Relaxed surfaces of In2As2ZnBr2 (Pmn21)

Miller indices refer to the conventional cell with roughly a = 4.3 Å, b = 16.5 Å, c = 6.0 Å. A slab's termination, or an adsorbate's site, needn't be the most stable one. Unless it was free, the lattice is the bulk crystal's, which may come from another functional.

A (010) slab (4 As, 4 Br, 4 In and 2 Zn atoms), relaxed in r2SCAN:
14
Lattice="4.2736 0 0 0 5.9996 0 0 0 29.2026" pbc="T T F"
Br 0 1.06 7.098
Zn 0 0.204 9.167
Br 2.137 4.553 9.317
As 0 1.426 11.246
In 2.137 2.912 11.444
In 0 0.016 13.465
As 2.137 4.487 13.541
As 0 1.487 15.662
In 2.137 3.016 15.737
In 0 5.911 17.759
As 2.137 4.425 17.956
Br 0 1.553 19.886
Zn 2.137 3.204 20.036
Br 2.137 4.06 22.105
